Relaxed structures from a DFT study of the aqueous cleavage of the Hf-N bond of Hf(OH)3-NH2 (a cluster model of the oxidised surface of a nitride of Hf) by F⁻; 3 further explicit waters

They can include metastable forms and fragments. Learned potentials proposed many of the starting structures.

The reactants' complex (1 F, 11 H, 1 Hf, 1 N and 6 O atoms, charge -1, singlet), relaxed in B3LYP-D4 in a continuum of water:
20
pbc="F F F"
O 1.55 -1.911 1.475
Hf 0.549 -0.387 0.592
O -0.296 -1.393 -0.972
O 0.793 0.98 2.094
N -1.383 -1.1 1.84
F -1.514 0.594 -2.492
O 1.029 1.156 -3.083
O -0.982 1.18 -0.15
O 2.045 0.391 -0.61
H 1.625 -2.808 1.123
H -0.795 -0.901 -1.654
H 0.303 1.78 2.317
H -2.189 -0.492 1.673
H -1.222 -1.099 2.85
H -1.68 -2.047 1.591
H 0.07 0.962 -2.941
H -1.252 1.025 -1.132
H -0.739 2.112 -0.054
H 2.646 1.056 -0.244
H 1.441 0.903 -2.222

The products' complex (1 F, 11 H, 1 Hf, 1 N and 6 O atoms, charge -1, singlet), relaxed in B3LYP-D4 in a continuum of water:
20
pbc="F F F"
O -0.044 -1.22 -1.283
Hf -1.434 -0.413 0.033
O 0.014 -0.709 1.586
O -3.006 -0.18 -1.339
N 2.495 -0.2 0.759
F -2.489 0.622 1.475
O 1.848 1.663 -1.259
O -2.238 -2.28 0.528
O -0.688 1.483 -0.604
H 0.627 -0.667 -1.705
H -0.199 -0.403 2.478
H -3.722 -0.828 -1.365
H 2.911 -1.047 0.361
H 1.517 -0.422 1.158
H 3.111 0.155 1.497
H 2.151 2.576 -1.142
H -3.026 -2.61 0.078
H 0.866 1.67 -1.022
H -1.083 2.287 -0.24
H 2.387 0.522 0.008

An intermediate (1 F, 11 H, 1 Hf, 1 N and 6 O atoms, charge -1, singlet), relaxed in B3LYP-D4 in a continuum of water:
20
pbc="F F F"
O -0.849 0.959 0.069
Hf 1.031 0.048 -0.175
O 1.618 1.684 -1.291
O 0.354 -1.363 1.168
N 1.736 1.338 1.745
F 2.956 -0.597 -0.012
O -2.994 -0.59 0.237
O -1.867 -2.345 -1.674
O 0.601 -1.151 -1.811
H -1.021 1.809 -0.358
H 1.106 2.476 -1.497
H -0.531 -1.416 1.55
H 1.016 1.991 2.066
H 1.968 0.746 2.547
H 2.569 1.899 1.548
H -2.2 0.024 0.21
H -2.318 -1.791 -1
H -0.97 -1.934 -1.751
H 0.781 -0.817 -2.701
H -2.986 -0.97 1.128
